Relaxed structures from a DFT study of the step O-H* + SiMe3Cl → O-SiMe3* + HCl on amorphous SiO2 with 4.1 OH per nm²

They can include metastable forms, forms that only their symmetry keeps from distorting, and reference structures, such as a clean host or a free molecule. Many lattices were held, and may come from another functional. Learned potentials proposed many of the starting structures, and made any amorphous part.

A slab (12 H, 60 O and 29 Si atoms), relaxed in rev-vdW-DF2 with the first 34 atoms held:
101
Lattice="12.0481 0 0 -0.1842 12.0409 0 0 0 21" pbc="T T F"
H 6.495 8.504 4.75
H 5.891 4.253 4.939
H 1.397 2.37 4.971
H 11.44 11.547 4.986
O 0.269 11.59 5.368
O 0.771 2.226 5.683
O 8.161 3.645 5.842
H 10.634 4.226 5.962
Si 6.606 3.958 6.186
Si 6.571 8.685 6.199
Si 0.771 0.764 6.404
O 7.192 10.182 6.494
H 2.94 4.14 6.634
Si 9.444 3.98 6.777
O 7.549 7.546 6.842
O 5.076 8.57 6.836
O 5.941 2.668 6.898
O 2.237 0.405 6.96
O 6.488 5.182 7.231
O 9.145 0.083 7.454
O 11.695 0.874 7.534
O 9.067 5.368 7.56
O 3.884 10.753 7.625
O 9.703 2.679 7.701
Si 7.654 6.183 7.718
Si 7.948 10.878 7.75
Si 3.326 0.06 8.096
Si 10.2 1.178 8.051
Si 4.285 9.267 8.062
O 8.806 9.659 8.397
O 2.968 8.441 8.585
O 6.863 11.426 8.851
O 5.329 9.28 9.312
O 2.308 11.819 9.435
Si 3 4.294 8.081
O 2.946 5.901 8.194
O 4.477 1.168 8.431
Si 5.363 2.533 8.434
O 4.39 3.784 8.762
O 1.799 3.55 8.9
O 7.306 6.405 9.298
Si 2.827 7.019 9.339
O 6.527 2.637 9.589
O 10.339 1.089 9.669
Si 9.215 9.455 9.971
O 1.38 6.812 10.07
O 11.734 3.294 10.315
O 4.142 6.994 10.327
O 10.708 9.995 10.256
Si 1.314 3.309 10.443
O 9.04 3.208 10.542
O 9.028 7.93 10.473
Si 7.107 11.479 10.467
Si 10.455 2.372 10.683
Si 7.663 7.059 10.739
Si 4.96 8.384 10.67
Si 7.609 2.452 10.793
Si 2.03 0.274 10.918
O 7.95 0.861 10.865
O 8.191 10.348 10.877
O 1.98 1.916 11.012
O 0.339 11.789 11.173
O 6.418 8 11.27
O 1.728 4.575 11.416
Si 1.171 6.122 11.55
O 5.852 11.282 11.49
O 3.946 9.227 11.619
Si 11.429 10.562 11.604
O 7.933 6.005 11.943
O 2.8 11.622 12.053
O 10.721 1.847 12.19
O 11.701 6.134 12.153
O 0.22 9.292 12.166
O 7.139 2.796 12.329
O 1.984 7.162 12.531
O 10.336 11.215 12.666
Si 3.371 10.25 12.751
Si 5.979 11.212 13.148
Si 1.162 8.432 13.198
H 8.051 10.303 13.173
Si 10.352 0.7 13.279
Si 8.238 6.404 13.526
O 9.686 7.181 13.543
Si 7.387 1.835 13.639
O 7.191 10.22 13.631
O 6.252 0.684 13.73
O 8.808 1.03 13.719
Si 11.186 6.558 13.683
O 2.275 9.501 13.707
O 4.599 10.62 13.742
H 7.011 8.268 13.978
O 7.068 7.311 14.184
O 0.144 7.736 14.264
O 8.497 5.06 14.407
O 11.364 0.761 14.553
H 7.817 4.39 14.651
O 11.221 5.266 14.674
H 10.308 4.926 14.824
H 11.553 1.628 14.946
O 7.18 2.847 14.918
H 6.985 2.455 15.784

A slab (3 C, 20 H, 60 O and 30 Si atoms), relaxed in r2SCAN+rVV10 with the first 34 atoms held:
113
Lattice="12.0481 0 0 -0.1842 12.0409 0 0 0 23" pbc="T T F"
H 6.495 8.504 4.75
H 5.891 4.253 4.939
H 1.397 2.37 4.971
H 11.44 11.547 4.986
O 0.269 11.591 5.368
O 0.771 2.226 5.683
O 8.161 3.645 5.842
H 10.633 4.226 5.962
Si 6.606 3.958 6.186
Si 6.571 8.685 6.199
Si 0.771 0.764 6.404
O 7.192 10.182 6.494
H 2.94 4.14 6.634
Si 9.444 3.98 6.777
O 7.549 7.546 6.842
O 5.076 8.57 6.836
O 5.941 2.668 6.897
O 2.237 0.405 6.96
O 6.488 5.182 7.231
O 9.145 0.083 7.454
O 11.695 0.874 7.534
O 9.067 5.368 7.56
O 3.884 10.753 7.625
O 9.703 2.679 7.701
Si 7.654 6.183 7.718
Si 7.948 10.878 7.75
Si 3.326 0.06 8.097
Si 10.2 1.178 8.051
Si 4.285 9.267 8.062
O 8.806 9.659 8.397
O 2.968 8.441 8.585
O 6.863 11.426 8.851
O 5.329 9.28 9.312
O 2.308 11.819 9.435
Si 3.014 4.293 8.081
O 2.997 5.889 8.219
O 4.471 1.165 8.412
Si 5.368 2.516 8.423
O 4.386 3.75 8.74
O 1.806 3.583 8.903
O 7.319 6.417 9.287
Si 2.847 7.023 9.328
O 6.53 2.623 9.567
O 10.36 1.093 9.652
O 1.405 6.799 10.045
Si 9.202 9.469 9.961
O 10.697 9.982 10.224
O 11.733 3.279 10.319
O 4.132 7.031 10.332
Si 1.303 3.313 10.421
O 9.051 3.18 10.523
O 9.006 7.955 10.46
Si 7.115 11.489 10.455
Si 10.457 2.356 10.671
Si 7.657 7.083 10.715
Si 4.962 8.403 10.662
O 7.979 0.859 10.783
Si 7.619 2.432 10.762
Si 2.012 0.284 10.891
O 8.185 10.356 10.851
O 1.954 1.918 10.974
O 0.337 11.784 11.125
O 6.409 8.002 11.239
O 1.707 4.577 11.392
Si 1.188 6.124 11.511
Si 11.433 10.561 11.54
O 5.873 11.331 11.48
O 3.969 9.265 11.597
O 7.939 6.054 11.923
O 2.772 11.639 12.023
O 11.729 6.128 12.133
O 0.252 9.307 12.082
O 10.726 1.812 12.16
O 7.158 2.754 12.28
O 1.978 7.173 12.485
O 10.349 11.19 12.589
Si 3.381 10.289 12.705
Si 1.185 8.467 13.114
Si 5.968 11.287 13.134
Si 10.328 0.654 13.222
H 8.036 10.433 13.282
Si 8.236 6.486 13.477
O 9.702 7.215 13.489
O 8.778 0.922 13.58
Si 7.423 1.848 13.634
H 0.484 3.308 13.624
Si 11.194 6.64 13.604
O 2.288 9.518 13.633
O 7.143 10.264 13.609
O 6.253 0.736 13.713
O 4.582 10.69 13.689
H 1.909 2.317 13.838
H 7.037 8.373 13.877
O 7.108 7.431 14.106
O 0.153 7.795 14.175
C 1.126 2.851 14.385
O 8.351 5.143 14.391
O 11.277 0.736 14.501
O 11.092 5.39 14.648
H 9.256 4.995 14.716
H 7.571 3.716 14.804
H 11.837 4.792 14.768
O 7.37 2.766 14.937
H 1.635 3.639 14.954
Si 0.164 1.683 15.485
H 1.766 12.037 15.714
H 10.28 3.121 16.084
C 1.317 0.562 16.404
C 11.072 2.601 16.631
H 0.581 11.885 17.016
H 1.977 1.129 17.067
H 11.602 3.338 17.242
H 10.577 1.902 17.312

A slab (3 C, 20 H, 60 O and 30 Si atoms), relaxed in rev-vdW-DF2 with the first 34 atoms held:
113
Lattice="12.0481 0 0 -0.1842 12.0409 0 0 0 23" pbc="T T F"
H 6.495 8.504 4.75
H 5.891 4.253 4.939
H 1.397 2.37 4.971
H 11.44 11.547 4.986
O 0.269 11.591 5.368
O 0.771 2.226 5.683
O 8.161 3.645 5.842
H 10.633 4.226 5.962
Si 6.606 3.958 6.186
Si 6.571 8.685 6.199
Si 0.771 0.764 6.404
O 7.192 10.182 6.494
H 2.94 4.14 6.634
Si 9.444 3.98 6.777
O 7.549 7.546 6.842
O 5.076 8.57 6.836
O 5.941 2.668 6.897
O 2.237 0.405 6.96
O 6.488 5.182 7.231
O 9.145 0.083 7.454
O 11.695 0.874 7.534
O 9.067 5.368 7.56
O 3.884 10.753 7.625
O 9.703 2.679 7.701
Si 7.654 6.183 7.718
Si 7.948 10.878 7.75
Si 3.326 0.06 8.097
Si 10.2 1.178 8.051
Si 4.285 9.267 8.062
O 8.806 9.659 8.397
O 2.968 8.441 8.585
O 6.863 11.426 8.851
O 5.329 9.28 9.312
O 2.308 11.819 9.435
Si 2.999 4.291 8.083
O 2.935 5.898 8.208
O 4.476 1.169 8.432
Si 5.37 2.531 8.438
O 4.389 3.781 8.762
O 1.793 3.554 8.906
O 7.31 6.402 9.302
Si 2.826 7.023 9.346
O 6.534 2.643 9.59
O 10.359 1.09 9.668
Si 9.218 9.456 9.967
O 1.381 6.825 10.091
O 10.724 9.979 10.224
O 11.732 3.3 10.346
O 4.138 7.001 10.337
Si 1.311 3.311 10.447
O 9.037 7.928 10.472
Si 7.116 11.482 10.47
O 9.049 3.202 10.567
Si 10.457 2.357 10.703
Si 7.666 7.066 10.739
Si 4.962 8.392 10.671
O 7.978 0.861 10.825
Si 7.61 2.445 10.808
Si 2.037 0.278 10.916
O 8.194 10.342 10.871
O 1.98 1.92 11.016
O 0.353 11.779 11.176
O 6.419 8.005 11.265
O 1.73 4.578 11.426
O 5.87 11.307 11.509
Si 1.186 6.126 11.564
O 3.945 9.239 11.615
Si 11.434 10.548 11.574
O 7.94 6.035 11.965
O 0.237 9.275 12.129
O 2.816 11.648 12.056
O 10.749 1.814 12.202
O 11.717 6.116 12.196
O 7.131 2.771 12.332
O 1.992 7.159 12.559
O 10.327 11.175 12.621
Si 3.395 10.275 12.746
Si 1.184 8.46 13.186
Si 5.994 11.262 13.175
Si 10.334 0.652 13.272
H 8.087 10.405 13.288
Si 8.212 6.481 13.536
O 8.78 0.944 13.644
O 9.685 7.23 13.565
Si 7.404 1.858 13.697
Si 11.182 6.634 13.679
O 2.283 9.535 13.698
O 7.194 10.246 13.651
O 4.614 10.633 13.744
O 6.239 0.721 13.764
H 0.554 3.28 13.779
H 7.028 8.383 13.947
H 2.004 2.3 13.989
O 7.06 7.423 14.158
O 0.153 7.789 14.268
C 1.195 2.806 14.544
O 8.338 5.13 14.461
O 11.298 0.702 14.554
O 11.071 5.37 14.73
H 11.827 4.766 14.837
H 9.26 4.983 14.776
H 7.544 3.728 14.889
O 7.316 2.771 15.017
H 1.679 3.586 15.159
Si 0.22 1.582 15.59
H 1.785 11.863 15.683
H 10.396 3.079 16.298
C 1.362 0.368 16.425
C 11.147 2.453 16.807
H 0.609 11.667 17.008
H 2.055 0.88 17.113
H 10.594 1.716 17.412
H 11.715 3.097 17.499

A slab (3 C, 20 H, 60 O and 30 Si atoms), relaxed in PBEsol with the first 34 atoms held:
113
Lattice="12.0481 0 0 -0.1842 12.0409 0 0 0 23" pbc="T T F"
H 6.495 8.504 4.75
H 5.891 4.253 4.939
H 1.397 2.37 4.971
H 11.44 11.547 4.986
O 0.269 11.591 5.368
O 0.771 2.226 5.683
O 8.161 3.645 5.842
H 10.633 4.226 5.962
Si 6.606 3.958 6.186
Si 6.571 8.685 6.199
Si 0.771 0.764 6.404
O 7.192 10.182 6.494
H 2.94 4.14 6.634
Si 9.444 3.98 6.777
O 7.549 7.546 6.842
O 5.076 8.57 6.836
O 5.941 2.668 6.897
O 2.237 0.405 6.96
O 6.488 5.182 7.231
O 9.145 0.083 7.454
O 11.695 0.874 7.534
O 9.067 5.368 7.56
O 3.884 10.753 7.625
O 9.703 2.679 7.701
Si 7.654 6.183 7.718
Si 7.948 10.878 7.75
Si 3.326 0.06 8.097
Si 10.2 1.178 8.051
Si 4.285 9.267 8.062
O 8.806 9.659 8.397
O 2.968 8.441 8.585
O 6.863 11.426 8.851
O 5.329 9.28 9.312
O 2.308 11.819 9.435
Si 3.007 4.292 8.093
O 2.963 5.898 8.21
O 4.474 1.169 8.414
Si 5.37 2.527 8.431
O 4.394 3.773 8.763
O 1.801 3.574 8.924
O 7.32 6.399 9.3
Si 2.837 7.022 9.346
O 6.535 2.624 9.578
O 10.369 1.085 9.662
Si 9.208 9.46 9.968
O 1.394 6.804 10.083
O 10.712 9.97 10.237
O 11.733 3.291 10.348
O 4.136 7.01 10.344
Si 1.308 3.309 10.455
O 9.029 7.933 10.461
Si 7.118 11.481 10.467
O 9.056 3.189 10.554
Si 10.46 2.346 10.696
Si 7.665 7.075 10.732
Si 4.962 8.396 10.667
O 8 0.851 10.799
Si 7.62 2.427 10.783
Si 2.026 0.275 10.909
O 8.184 10.337 10.876
O 1.968 1.914 11.014
O 0.346 11.77 11.154
O 6.415 8.002 11.254
O 1.723 4.567 11.442
O 5.874 11.337 11.509
Si 1.199 6.121 11.56
O 3.967 9.249 11.621
Si 11.436 10.544 11.574
O 7.945 6.058 11.965
O 2.799 11.639 12.044
O 0.245 9.278 12.129
O 10.751 1.805 12.194
O 11.735 6.116 12.194
O 7.13 2.757 12.297
O 2.007 7.162 12.54
O 10.346 11.172 12.63
Si 3.395 10.282 12.738
Si 1.196 8.455 13.169
Si 5.982 11.293 13.171
Si 10.333 0.648 13.263
H 8.063 10.448 13.303
Si 8.231 6.525 13.524
O 9.71 7.257 13.534
O 8.771 0.919 13.606
O 7.167 10.263 13.65
Si 7.42 1.865 13.665
Si 11.195 6.644 13.666
O 2.298 9.523 13.687
O 4.598 10.677 13.738
O 6.243 0.745 13.775
H 7.069 8.453 13.917
H 0.501 3.281 14.056
O 7.104 7.491 14.14
O 0.175 7.783 14.257
O 8.356 5.185 14.463
O 11.27 0.716 14.56
H 1.969 2.497 14.629
O 11.043 5.393 14.72
H 7.631 3.779 14.789
H 11.771 4.749 14.83
H 9.297 5.058 14.753
O 7.396 2.819 14.952
C 0.999 2.901 14.969
H 1.236 3.732 15.661
Si 11.998 1.574 15.788
H 1.582 11.947 16.067
H 9.928 2.884 16.289
C 1.021 0.38 16.728
C 10.67 2.308 16.868
H 0.23 11.622 17.186
H 10.117 1.509 17.391
H 1.568 0.895 17.536
H 11.102 2.974 17.636
